Relaxed structures: Pnma LaFeO3(100) on F-43m ZnS(110)

1 cell of LaFeO3(100) on 2 of ZnS(110), with [001] along [001]; the film is strained by −2.9% and −2.9% in the plane and +2.5% along its normal. The learned potential PET-MAD placed the film on the substrate, for up to three pairs of terminations. DFT then relaxed up to 6 Å on each side of the interface, with the rest of the substrate held and the rest of the film rigid, and the same atoms of each slab alone.

The interface (14 Fe, 14 La, 42 O, 20 S and 20 Zn atoms), relaxed in r2SCAN+rVV10:
110
Lattice="0 5.3705 0 -7.595 0 0 0 0 51.2" pbc="T T F"
S -3.799 4.121 6.651
S -0.002 4.121 6.651
Zn -5.699 3.067 7.217
Zn -1.902 3.067 7.217
Zn -7.593 5.366 8.592
Zn -3.796 5.366 8.592
S -5.695 1.343 8.693
S -1.898 1.343 8.693
Zn -5.695 2.696 10.599
Zn -1.898 2.696 10.599
S -7.594 4.047 10.55
S -3.796 4.047 10.55
Zn -3.798 0 12.47
Zn 0 0 12.47
S -5.696 1.343 12.47
S -1.899 1.343 12.47
Zn -5.696 2.685 14.369
Zn -1.899 2.685 14.369
S -3.798 4.028 14.369
S 0 4.028 14.369
Zn -3.798 0 16.267
Zn 0 0 16.267
S -5.696 1.343 16.267
S -1.899 1.343 16.267
Zn -5.696 2.685 18.166
Zn -1.899 2.685 18.166
S -3.798 4.028 18.166
S 0 4.028 18.166
Zn -3.793 0 20.06
S -5.695 1.333 20.061
S -1.897 1.34 20.059
Zn -0.001 5.37 20.06
S -7.59 4.005 21.945
S -3.796 4.005 21.944
Zn -5.693 2.656 21.971
Zn -1.896 2.651 21.977
Zn -7.489 5.37 23.792
Zn -3.891 5.368 23.791
S -1.893 1.282 23.854
S -5.69 1.458 23.933
O -7.439 4.258 25.462
O -3.926 4.256 25.462
La -1.883 3.124 26.142
La -5.682 3.096 26.674
O -1.884 0.086 26.819
Fe -7.54 0.32 26.777
Fe -3.822 0.319 26.775
O -5.68 0.714 26.863
O -3.482 2.052 27.643
O -0.283 2.053 27.64
O -7.373 4.649 28.347
O -3.991 4.649 28.345
La -1.885 0.384 29.272
O -5.679 2.691 29.287
Fe -7.584 3.023 29.405
Fe -3.775 3.023 29.4
O -1.882 3.363 29.6
La -5.682 0.312 29.704
O -0.231 1.494 30.647
O -3.541 1.505 30.658
O -7.308 4.169 31.073
O -4.033 4.19 31.075
La -1.888 2.967 32.093
O -5.694 0.673 32.211
Fe -7.577 0.33 32.3
Fe -3.781 0.329 32.3
O -1.867 5.361 32.388
La -5.673 3.064 32.505
O -3.527 1.842 33.52
O -0.249 1.864 33.523
O -7.325 4.526 33.919
O -4.049 4.549 33.916
La -1.875 0.38 34.937
O -5.665 2.676 35.054
Fe -7.579 3.015 35.142
Fe -3.78 3.014 35.141
O -1.897 3.358 35.229
La -5.686 0.279 35.348
O -3.509 1.484 36.369
O -0.236 1.505 36.366
O -7.308 4.169 36.758
O -4.033 4.19 36.76
La -1.888 2.967 37.778
O -5.694 0.673 37.896
Fe -7.577 0.33 37.986
Fe -3.781 0.329 37.985
O -1.867 5.361 38.073
La -5.673 3.064 38.19
O -3.527 1.842 39.206
O -0.249 1.864 39.208
O -7.296 4.532 39.565
O -4.052 4.522 39.554
La -1.879 0.366 40.583
O -5.677 2.718 40.818
Fe -7.592 3.036 40.8
Fe -3.766 3.034 40.805
O -1.882 3.347 40.828
La -5.678 0.25 41.023
O -3.555 1.478 41.941
O -0.201 1.48 41.942
O -7.394 4.237 42.415
O -3.964 4.235 42.412
La -1.881 2.995 43.478
Fe -3.719 0.495 43.575
Fe -0.044 0.494 43.574
O -5.679 0.347 43.717
La -5.68 2.978 43.761
O -1.883 5.35 43.837
O -3.717 2.092 44.597
O -0.047 2.088 44.599

The strained slab of Pnma LaFeO3(100) alone (14 Fe, 14 La and 42 O atoms), relaxed in r2SCAN+rVV10:
70
Lattice="0 5.3705 0 -7.595 0 0 0 0 32" pbc="T T F"
O -7.512 3.912 6.52
O -3.848 3.911 6.52
O -5.68 0.678 7.224
La -1.882 3.016 7.299
O -1.883 0.313 7.371
Fe -7.513 0.176 7.488
Fe -3.847 0.175 7.487
La -5.681 3.016 7.654
O -3.582 1.827 8.691
O -0.181 1.827 8.689
O -4.032 4.586 9.149
O -7.33 4.585 9.15
La -1.884 0.419 10.061
O -5.678 2.678 10.284
Fe -7.574 3.008 10.31
Fe -3.785 3.01 10.307
O -1.882 3.381 10.324
La -5.682 0.305 10.562
O -0.283 1.497 11.543
O -3.486 1.508 11.553
O -7.307 4.173 11.931
O -4.032 4.195 11.932
La -1.887 2.971 12.95
O -5.693 0.677 13.068
Fe -7.576 0.334 13.158
Fe -3.78 0.333 13.158
O -1.866 5.365 13.245
La -5.672 3.068 13.363
O -3.526 1.846 14.378
O -0.248 1.868 14.381
O -7.324 4.53 14.777
O -4.048 4.553 14.774
La -1.874 0.385 15.795
O -5.664 2.68 15.911
Fe -7.578 3.019 16
Fe -3.779 3.019 15.998
O -1.896 3.363 16.087
La -5.685 0.284 16.206
O -3.508 1.489 17.227
O -0.235 1.509 17.223
O -7.307 4.173 17.616
O -4.032 4.195 17.617
La -1.887 2.971 18.636
Fe -7.576 0.334 18.843
Fe -3.78 0.333 18.843
O -5.693 0.677 18.754
O -1.866 5.365 18.93
La -5.672 3.068 19.048
O -3.526 1.846 20.064
O -0.248 1.868 20.066
O -7.295 4.536 20.422
O -4.051 4.526 20.412
La -1.878 0.37 21.44
O -5.676 2.722 21.675
Fe -7.591 3.04 21.658
Fe -3.765 3.038 21.662
O -1.881 3.351 21.686
La -5.676 0.255 21.881
O -3.554 1.482 22.798
O -0.2 1.484 22.799
O -7.393 4.241 23.272
O -3.963 4.24 23.27
La -1.88 3 24.336
Fe -3.717 0.499 24.433
Fe -0.043 0.499 24.432
O -5.678 0.352 24.575
La -5.679 2.982 24.619
O -1.881 5.354 24.695
O -3.716 2.096 25.454
O -0.046 2.093 25.457

The interface (14 Fe, 14 La, 42 O, 20 S and 20 Zn atoms), relaxed in r2SCAN+rVV10:
110
Lattice="0 5.3705 0 -7.595 0 0 0 0 51.2" pbc="T T F"
S -3.799 4.121 6.524
S -0.002 4.121 6.524
Zn -5.699 3.067 7.089
Zn -1.902 3.067 7.089
Zn -7.593 5.366 8.464
Zn -3.796 5.366 8.464
S -5.695 1.343 8.565
S -1.898 1.343 8.565
S -7.594 4.047 10.422
S -3.796 4.047 10.422
Zn -5.695 2.696 10.472
Zn -1.898 2.696 10.472
Zn -3.798 0 12.342
Zn 0 0 12.342
S -5.696 1.343 12.342
S -1.899 1.343 12.342
Zn -5.696 2.685 14.241
Zn -1.899 2.685 14.241
S -3.798 4.028 14.241
S 0 4.028 14.241
Zn -3.798 0 16.14
Zn 0 0 16.14
S -5.696 1.343 16.14
S -1.899 1.343 16.14
Zn -5.696 2.685 18.038
Zn -1.899 2.685 18.038
S -3.798 4.028 18.038
S 0 4.028 18.038
Zn -3.795 0.033 19.917
S -5.717 1.337 19.927
S -1.88 1.344 19.943
Zn -0.005 5.334 19.947
Zn -5.659 2.665 21.841
S -3.798 4.011 21.769
Zn -1.946 2.656 21.877
S -0.008 4.013 21.895
Zn -0.013 0.456 23.338
S -5.584 1.357 23.735
Zn -3.782 5.224 23.707
S -2.014 1.378 23.802
O -3.777 4.14 25.378
O -7.561 2.121 25.874
La -5.542 2.958 26.517
O -1.759 0.048 26.732
Fe -3.684 0.154 26.736
La -1.812 3.015 26.71
Fe -7.522 0.473 26.824
O -5.588 0.51 26.769
O -7.237 4.098 27.842
O -3.518 1.699 27.968
O -3.929 4.337 28.157
O -0.132 1.352 28.489
La -5.642 0.243 29.377
O -1.815 3.308 29.426
Fe -7.524 2.985 29.503
Fe -3.706 2.979 29.527
O -5.605 2.627 29.6
La -1.871 0.313 29.706
O -7.277 4.492 30.744
O -4.003 4.474 30.81
O -3.463 1.816 31.141
O -0.188 1.795 31.143
La -5.638 3.019 32.161
O -1.85 5.313 32.279
Fe -7.531 0.286 32.368
Fe -3.733 0.285 32.369
O -5.617 0.625 32.456
La -1.828 2.922 32.573
O -7.277 4.144 33.589
O -3.999 4.122 33.591
O -0.204 1.437 33.985
O -3.481 1.46 33.987
La -5.626 0.235 35.005
O -1.82 3.309 35.122
Fe -7.53 2.971 35.209
Fe -3.734 2.97 35.21
O -5.648 2.627 35.297
La -1.841 0.336 35.416
O -7.259 4.501 36.437
O -3.986 4.48 36.434
O -3.463 1.816 36.826
O -0.188 1.795 36.828
La -5.638 3.019 37.846
O -1.85 5.313 37.964
Fe -7.531 0.286 38.053
Fe -3.733 0.285 38.054
O -5.617 0.625 38.141
La -1.828 2.922 38.258
O -7.277 4.144 39.274
O -3.999 4.122 39.276
O -3.462 1.485 39.534
O -0.189 1.444 39.646
La -5.585 0.24 40.743
Fe -3.774 2.948 40.841
Fe -7.528 2.954 40.847
O -1.847 3.238 40.84
O -5.667 2.639 40.927
La -1.848 0.305 40.989
O -7.375 4.508 41.968
O -3.577 1.532 42.096
O -3.923 4.276 42.313
O -0.16 1.736 42.56
Fe -7.552 0.083 43.625
La -5.695 2.982 43.598
Fe -3.79 0.566 43.686
La -1.928 3.027 43.671
O -1.944 0.119 43.776
O -5.665 0.415 43.776
O -3.764 2.174 44.721
O -7.533 3.878 44.653

The strained slab of Pnma LaFeO3(100) alone (14 Fe, 14 La and 42 O atoms), relaxed in r2SCAN+rVV10:
70
Lattice="0 5.3705 0 -7.595 0 0 0 0 33.6" pbc="T T F"
O -7.528 2.089 7.337
O -3.707 3.724 7.27
Fe -3.681 0.006 8.247
O -1.789 0.121 8.164
O -5.547 0.416 8.215
Fe -7.521 0.454 8.308
La -5.547 2.891 8.316
La -1.773 2.953 8.396
O -7.3 4.151 9.447
O -3.527 1.637 9.655
O -3.876 4.385 9.848
O -0.118 1.388 9.992
La -5.634 0.234 10.968
O -5.619 2.634 11.144
Fe -7.533 2.968 11.131
Fe -3.697 2.96 11.142
O -1.807 3.292 11.067
La -1.882 0.306 11.264
O -7.258 4.479 12.342
O -4.03 4.441 12.434
O -3.465 1.795 12.729
O -0.19 1.773 12.731
La -5.64 2.997 13.749
O -1.851 5.291 13.867
Fe -7.533 0.264 13.957
Fe -3.734 0.263 13.957
O -5.619 0.603 14.044
La -1.83 2.9 14.162
O -7.279 4.122 15.177
O -4.001 4.1 15.18
O -3.482 1.438 15.575
O -0.206 1.415 15.573
La -5.628 0.213 16.593
O -1.822 3.288 16.71
Fe -7.532 2.949 16.797
Fe -3.736 2.949 16.799
O -5.649 2.605 16.885
La -1.843 0.314 17.005
O -7.261 4.479 18.026
O -3.988 4.458 18.022
O -3.465 1.795 18.415
O -0.19 1.773 18.416
La -5.64 2.997 19.434
Fe -7.533 0.264 19.642
Fe -3.734 0.263 19.642
O -1.851 5.291 19.552
O -5.619 0.603 19.729
La -1.83 2.9 19.847
O -7.279 4.122 20.862
O -4.001 4.1 20.865
O -3.464 1.463 21.122
O -0.191 1.422 21.234
La -5.587 0.218 22.332
Fe -7.53 2.932 22.436
Fe -3.775 2.926 22.429
O -1.849 3.216 22.428
O -5.669 2.617 22.515
La -1.849 0.283 22.577
O -7.376 4.486 23.557
O -3.579 1.511 23.685
O -3.925 4.254 23.901
O -0.162 1.714 24.148
Fe -7.554 0.061 25.214
La -5.697 2.96 25.186
Fe -3.791 0.544 25.274
La -1.93 3.006 25.26
O -1.946 0.097 25.365
O -5.667 0.393 25.365
O -7.535 3.856 26.242
O -3.766 2.152 26.31
